Relaxed structures: PbSn on amorphous ZrO2

The learned potential PET-MAD made the oxide and the electrode by melting and quenching. DFT then relaxed the atoms toward forces of 0.1 eV/Å.

A periodic stack of oxide and electrode (O84Pb21Sn21Zr42), relaxed in r2SCAN:
168
Lattice="10.5 0 0 0 10.5 0 0 0 27.6433" pbc="T T T"
Zr 6.654 8.251 0.106
Zr 7.962 1.633 0.498
Zr 4.038 10.275 0.494
Zr 3.614 3.192 0.649
O 0.175 5.202 0.575
O 7.326 10.204 0.823
O 5.863 6.365 0.9
O 7.037 3.464 1.2
Zr 9.707 6.757 1.169
O 1.744 2.52 1.334
O 4.974 8.697 1.406
O 2.14 9.963 1.36
O 9.614 2.659 1.462
O 10.141 0.094 1.763
O 2.482 7.225 1.786
O 4.591 1.319 1.855
O 7.979 7.968 1.863
O 4.026 4.587 2.057
Zr 4.342 6.918 2.287
O 8.661 5.432 2.497
Zr 8.374 9.784 2.585
O 7.682 1.409 2.675
Zr 0.706 1.724 2.812
Zr 8.14 3.479 2.969
Zr 1.683 8.64 3.003
O 10.333 7.56 3.052
Zr 5.694 1.085 3.646
O 3.577 8.468 3.761
O 6.631 9.812 3.791
O 1.277 0.076 3.942
O 6.111 3.171 3.915
O 2.432 2.716 4.016
O 9.97 2.916 3.952
Zr 3.944 4.19 4.052
O 5.185 6.062 4.101
O 2.571 5.605 4.341
Zr 8.925 6.455 4.266
O 9.172 9.902 4.509
O 8.126 4.502 4.833
O 4.112 0.573 4.897
O 7.602 7.518 5.309
O 1.407 8.319 5.34
O 10.307 5.795 5.506
O 6.775 1.219 5.642
Zr 3.555 9.159 5.677
O 4.359 3.208 5.828
Zr 7.456 9.802 5.774
Zr 0.311 10.145 5.834
Zr 2.74 1.887 5.855
Zr 10.127 3.595 5.893
Zr 5.689 6.785 5.906
O 0.583 1.708 6.043
Zr 6.743 3.364 6.011
Zr 1.815 6.146 6.015
O 5.565 8.908 6.228
O 3.664 7.114 6.402
O 1.521 4.197 6.557
O 2.322 10.447 6.661
O 6.151 5.115 6.805
O 8.533 3.125 6.955
O 9.141 9.873 6.997
Pb 3.454 2.742 9.038
Pb 9.213 9.716 9.45
Pb 1.133 7.609 9.45
Sn 6.447 8.088 9.563
Pb 3.678 9.634 9.606
Sn 6.524 0.85 9.668
Sn 8.788 6.194 9.721
Pb 9.126 2.812 10.018
Pb 6.287 4.245 10.082
Sn 3.954 6.327 10.141
Sn 1.346 4.618 10.236
Pb 1.291 1.043 10.63
Pb 4.435 2.17 11.838
Sn 9.825 7.904 12.142
Pb 5.534 9.622 12.276
Pb 6.868 6.513 12.581
Pb 8.562 0.524 12.685
Pb 2.326 9.114 12.659
Sn 8.527 3.832 12.906
Pb 3.364 5.97 13.153
Pb 1.027 2.43 13.634
Pb 0.298 5.611 13.904
Sn 3.967 3.369 14.627
Sn 6.85 2.664 14.962
Sn 8.337 7.963 15.082
Pb 0.144 10.069 15.102
Sn 4.458 7.937 15.278
Sn 3.297 0.3 15.35
Sn 6.52 10.267 15.641
Sn 6.411 5.662 16.01
Sn 0.042 5.471 16.997
Pb 0.173 2.382 17.31
Sn 2.498 7.062 17.359
Pb 3.496 4.278 17.536
Sn 7.836 3.369 17.716
Pb 9.235 10.049 18.038
Sn 8.33 7.088 18.055
Sn 1.783 9.799 18.054
Sn 3.667 1.349 18.229
Sn 6.487 0.724 18.447
Pb 4.867 8.605 18.649
Pb 6.038 5.457 19.191
O 0.537 3.235 20.627
O 2.039 6.154 20.696
O 5.075 3.469 21.159
O 9.555 6.243 21.238
O 7.584 8.457 21.187
O 3.571 9.059 21.162
O 8.097 1.991 21.31
Zr 0.545 5.032 21.487
O 9.872 10.473 21.538
Zr 7.557 10.346 21.563
O 5.712 0.591 21.701
Zr 10.005 2.073 21.865
Zr 3.095 7.27 21.91
O 2.953 1.81 22.124
Zr 6.718 3.295 22.184
Zr 3.948 0.092 22.452
Zr 3.578 3.664 22.539
O 4.362 5.856 22.543
Zr 8.205 7.004 22.467
O 7.225 5.129 22.738
O 9.714 3.795 22.849
O 1.872 4.819 23.074
O 1.583 7.968 23.087
Zr 0.286 9.677 23.18
O 6.48 7.56 23.52
O 9.327 8.397 23.536
O 7.318 10.249 23.622
O 5.263 3.653 23.685
O 10.015 1.095 23.833
O 4.133 8.711 23.833
O 2.161 10.386 23.816
O 7.538 2.486 24.133
Zr 5.531 6.002 24.299
O 4.709 0.808 24.432
O 8.944 6.154 24.447
O 3.083 3.118 24.663
Zr 8.769 4.189 24.72
Zr 5.928 9.133 24.813
O 3.499 6.389 25.043
Zr 2.408 8.243 25.02
Zr 8.424 0.699 25.076
Zr 1.976 4.983 25.221
Zr 2.656 1.228 25.287
O 0.308 9.38 25.339
Zr 5.513 2.561 25.429
O 0.207 4.003 25.427
O 6.775 4.707 25.419
O 0.992 6.805 25.538
Zr 9.495 7.726 25.625
O 5.885 7.295 25.939
O 7.908 9.121 25.879
O 6.904 1.462 26.364
O 2.626 9.715 26.495
O 1.223 1.516 26.595
O 5.355 9.623 26.711
O 8.649 3.583 26.788
O 9.385 0.808 26.886
O 4.001 1.573 26.885
O 5.106 3.869 27.005
O 2.328 4.137 27.05
O 8.282 6.623 27.221
Zr 0.262 3.394 27.469
Zr 6.88 4.941 27.47
Zr 0.62 10.177 27.462
O 10.313 8.307 27.619

A periodic stack of oxide and electrode (O84Pb21Sn21Zr42), relaxed in r2SCAN:
168
Lattice="10.5 0 0 0 10.5 0 0 0 27.3518" pbc="T T T"
O 9.155 4.475 0.016
Zr 6.824 6.272 0
O 4.19 3.214 0.051
Zr 1.962 5.587 0.08
Zr 3.984 8.546 0.146
Zr 8.123 2.618 0.216
O 0.849 0.927 0.387
Zr 2.302 2.342 0.709
O 5.08 6.78 0.748
O 8.727 0.769 0.85
O 6.253 1.781 0.801
O 6.872 4.386 1.078
O 2.637 7.223 1.256
O 6.931 9.115 1.284
O 8.309 6.734 1.396
O 2.178 4.187 1.587
O 0.404 6.113 1.577
O 9.689 9.102 1.734
Zr 5.225 3.527 1.799
O 3.774 1.329 1.865
Zr 5.69 0.198 2.113
Zr 9.265 5.019 2.101
Zr 10.26 0.712 2.184
O 9.082 2.832 2.237
O 4.352 9.051 2.248
Zr 0.904 7.889 2.457
O 1.375 2.031 2.731
O 1.37 9.902 2.802
O 4.179 4.935 2.937
Zr 4.349 7.019 2.921
Zr 7.937 8.239 2.872
O 6.396 6.889 3.141
O 5.837 2.304 3.242
O 7.253 10.232 3.418
Zr 2.785 0.683 3.559
Zr 2.119 4.074 3.719
O 0.07 4.317 3.722
O 9.858 7.476 3.809
O 7.988 4.765 3.88
O 2.362 7.405 3.851
O 9.698 0.909 4.21
O 4.622 0.177 4.405
O 3.3 2.591 4.391
Zr 9.017 2.997 4.413
O 7.649 8.228 4.937
O 4.702 6.987 5.002
Zr 6.703 6.05 5.053
Zr 5.293 2.63 5.23
O 7.37 1.928 5.404
O 2.431 5.04 5.431
Zr 7.564 10.351 5.408
O 2.087 0.271 5.53
O 5.75 4.448 5.724
Zr 2.72 6.951 5.794
Zr 9.504 7.607 5.857
O 10.263 2.654 6
Zr 0.26 0.763 6.079
O 9.385 9.742 6.277
O 8.268 6.169 6.358
O 0.85 7.341 6.409
Zr 4.24 10.264 6.361
O 6.149 9.837 6.634
O 4.552 1.654 6.828
O 3.353 8.544 7.093
Pb 1.375 4.088 8.271
Pb 8.356 3.581 8.418
Pb 1.179 0.716 9.235
Sn 3.028 8.657 9.264
Pb 6.181 8.658 9.661
Sn 9.566 8.81 9.719
Sn 7.761 0.885 9.8
Pb 4.586 0.972 9.807
Sn 1.016 6.668 10.004
Pb 4.223 5.725 10.165
Pb 7.856 6.289 10.492
Sn 2.671 3.099 10.846
Sn 6.36 3.47 10.816
Pb 10.094 3.998 11.044
Sn 10.014 0.69 11.672
Sn 4.801 9.421 12.466
Sn 2.6 7.136 12.631
Pb 9.909 8.178 13.085
Sn 1.965 10.32 13.145
Sn 7.069 3.058 13.731
Sn 2.258 3.029 13.775
Pb 6.701 7.111 13.777
Pb 7.618 10.407 13.999
Sn 9.116 5.183 14.274
Pb 4.724 4.822 14.545
Pb 4.631 1.21 14.635
Pb 10.051 2.086 14.702
Pb 1.524 5.835 15.182
Pb 3.679 8.445 15.61
Sn 0.793 9.721 15.807
Sn 7.908 8.049 16.581
Sn 6.364 0.141 17.303
Pb 7.675 2.919 17.302
Sn 2.997 0.8 17.508
Pb 4.618 3.484 17.574
Pb 9.293 5.57 17.657
Pb 5.617 6.408 17.702
Pb 0.082 1.778 17.893
Sn 1.622 4.438 17.923
Sn 9.894 9.265 18.334
Sn 4.11 8.88 18.692
Sn 1.547 7.273 18.882
Zr 6.552 1.396 20.245
O 8.094 0.222 20.407
O 7.787 2.943 20.377
O 5.476 6.502 20.642
O 1.334 7.214 21.018
O 2.892 4.949 21.119
O 5.075 2.669 21.157
Zr 4.817 4.749 21.3
O 7.725 8.181 21.359
O 0.425 3.277 21.539
Zr 5.643 8.345 21.456
O 0.509 10.179 21.53
O 5.58 10.488 21.514
O 9.586 5.435 21.717
Zr 8.831 3.465 21.947
Zr 9.001 9.851 21.924
Zr 1.169 5.309 22.04
O 2.874 0.218 22.278
Zr 1.907 8.784 22.294
Zr 1.147 1.528 22.424
O 7.088 4.887 22.404
O 3.894 8.128 22.555
O 9.431 1.428 22.71
Zr 8.236 6.668 22.69
Zr 4.532 1.359 22.8
O 2.857 2.68 22.866
O 9.838 8.087 22.911
O 6.756 2.15 23.144
O 4.653 5.112 23.304
O 6.314 7.627 23.409
O 1.846 6.884 23.578
O 7.872 9.995 23.624
O 1.011 4.398 23.976
O 8.609 3.648 24.052
Zr 6.35 4.028 24.214
Zr 3.89 6.74 24.22
O 1.358 9.346 24.168
O 1.119 1.63 24.426
O 5.1 0.249 24.522
Zr 8.17 1.456 24.456
O 9.169 6.205 24.5
O 4.619 2.827 24.613
Zr 2.586 3.286 24.843
Zr 0.154 7.67 24.788
Zr 6.354 9.134 24.85
Zr 9.999 4.381 25.456
O 6.466 5.404 25.607
O 4.655 8.028 25.56
O 3.154 5.469 25.681
O 6.863 2.665 25.807
Zr 1.291 0.093 25.856
O 7.377 0.144 25.997
O 9.403 2.255 25.979
O 10.066 9.25 26.013
O 2.933 1.455 26.168
O 0.526 6.232 26.199
O 7.412 7.989 26.235
Zr 5.124 1.54 26.316
O 1.342 3.664 26.549
O 2.282 9.091 26.698
Zr 8.46 9.45 27.298
O 4.955 10.267 27.334

A periodic stack of oxide and electrode (O84Pb21Sn21Zr42), relaxed in r2SCAN:
168
Lattice="10.5 0 0 0 10.5 0 0 0 27.6051" pbc="T T T"
Zr 7.369 5.611 0.344
Zr 9.287 8.903 0.315
Zr 3.976 7.274 0.453
O 5.221 8.915 0.456
Zr 10.179 3.884 0.591
O 2.905 0.392 0.669
O 8.856 2.133 0.67
O 1.42 2.577 0.818
Zr 6.769 2.205 1.039
O 2.228 8.125 1.024
O 1.145 5.112 1.071
O 7.78 7.59 1.095
O 0.3 10.333 1.114
O 5.56 6.226 1.196
O 5.634 0.666 1.664
O 6.643 4.133 1.736
O 10.24 7.745 1.71
O 8.855 5.181 1.828
O 8.255 10.023 1.83
O 3.571 3.854 1.853
Zr 6.358 9.305 2.218
Zr 2.204 9.777 2.236
Zr 1.377 6.573 2.383
Zr 9.618 1.035 2.518
O 3.54 6.703 2.578
O 10.157 3.09 2.709
Zr 4.9 5.029 2.782
O 7.708 1.939 3.011
Zr 1.957 2.922 3.003
Zr 8.712 7.125 3.034
O 4.07 9.45 3.16
O 1.176 0.808 3.291
Zr 8.138 3.916 3.434
O 6.692 7.823 3.543
O 3.555 1.945 3.701
O 2.089 4.793 3.781
O 0.01 6.343 3.826
O 1.696 8.383 3.786
O 5.996 3.813 4.03
O 6.496 10.368 4.135
O 8.032 5.676 4.413
O 9.476 0.754 4.533
Zr 3.719 7.616 4.584
O 9.024 8.36 4.603
Zr 4.458 0.493 4.692
O 4.661 5.805 4.741
Zr 7.577 1.294 5.227
O 1.145 2.795 5.193
O 8.341 3.277 5.41
Zr 0.361 7.722 5.444
Zr 0.918 0.721 5.454
Zr 7.077 8.637 5.562
O 2.797 0.133 5.663
Zr 1.593 4.727 5.735
O 4.982 8.729 5.658
O 5.573 1.851 5.82
O 2.251 6.822 5.763
Zr 5.117 3.93 5.875
O 0.41 9.472 6.294
Zr 8.284 5.291 6.439
O 10.35 5.796 6.401
O 7.632 10.309 6.513
O 3.259 4.139 6.605
O 7.616 7.119 6.74
O 6.456 4.604 7.085
Sn 0.214 0.767 8.92
Pb 5.093 6.478 8.911
Sn 2.996 9.844 9.074
Pb 1.731 3.544 9.344
Sn 2.029 6.741 9.301
Sn 9.228 4.319 9.422
Pb 7.738 1.444 9.782
Sn 10.307 8.469 9.859
Sn 4.381 1.974 9.961
Sn 6.231 9.223 9.965
Sn 7.956 6.824 10.306
Sn 6.339 4.154 10.647
Pb 1.584 0.941 11.552
Sn 3.839 8.217 11.553
Pb 3.388 5.066 11.795
Pb 0.114 4.39 12.29
Sn 6.868 0.181 12.694
Pb 0.856 7.756 12.785
Sn 7.99 5.997 13.149
Pb 4.166 1.843 13.164
Sn 7.436 3.083 13.391
Pb 9.901 1.192 13.811
Sn 8.687 8.734 13.956
Pb 5.594 7.666 14.348
Pb 3.214 9.818 14.73
Pb 4.809 4.441 14.944
Sn 2.185 6.187 15.259
Sn 0.169 3.858 15.565
Pb 6.179 0.941 15.766
Pb 7.877 5.7 16.62
Sn 9.834 8.336 16.689
Sn 0.713 0.829 16.816
Pb 2.731 3.265 17.3
Sn 5.89 8.463 17.397
Sn 2.206 8.34 17.56
Pb 8.248 0.11 17.927
Pb 3.892 0.35 17.935
Pb 5.972 3.185 17.918
Sn 9.173 3.148 18.016
Pb 4.26 6.017 17.962
Pb 0.65 5.652 18.347
Pb 8.234 7.453 19.208
O 4.564 9.13 20.833
O 8.014 5.269 20.884
O 2.993 2.222 20.974
O 2.106 7.55 21.073
O 0.667 4.627 21.201
O 4.036 5.428 21.236
O 0.084 9.81 21.174
Zr 3.654 0.378 21.362
O 6.053 7.224 21.423
Zr 2.548 4.057 21.511
O 7.814 0.099 21.747
O 5.889 3.228 21.738
O 8.769 2.53 21.93
Zr 6.234 5.227 21.876
Zr 3.897 7.398 21.895
Zr 6.394 9.156 22.032
Zr 9.342 4.422 22.072
O 5.317 0.549 22.429
Zr 9.874 0.725 22.387
Zr 0.865 8.417 22.358
Zr 6.924 1.848 22.653
O 2.618 9.84 22.703
O 0.763 2.11 22.984
O 7.533 4.864 23.4
O 4.94 8.528 23.441
O 2.608 4.271 23.482
O 10.018 7.387 23.631
O 5.092 5.809 23.732
O 2.514 7.383 23.722
O 0.236 9.896 23.722
O 7.459 8.569 23.752
O 10.065 4.51 24.015
O 8.592 0.711 24.15
Zr 1.139 3.233 24.549
O 6.876 2.505 24.566
Zr 3.24 9.207 24.622
Zr 9.19 9.158 24.79
Zr 3.417 5.756 24.983
Zr 6.334 4.436 25.056
Zr 10.292 6.108 25.318
Zr 6.139 8.194 25.3
O 4.94 10.004 25.519
O 4.432 4.07 25.568
O 1.486 5.149 25.636
O 4.053 7.614 25.86
O 2.063 10.08 25.896
Zr 8.334 1.759 25.967
O 2.352 2.311 25.97
O 6.608 6.286 26.089
O 10.299 2.659 26.188
O 10.155 7.955 26.236
O 7.703 8.884 26.306
O 9.68 0.071 26.439
O 7.271 3.722 26.816
O 9.309 5.348 26.881
Zr 1.086 0.908 27.027
O 6.856 0.934 26.981
O 3.407 5.586 27.171
Zr 4.748 0.371 27.363
Zr 3.241 3.566 27.42
O 4.838 2.412 27.599
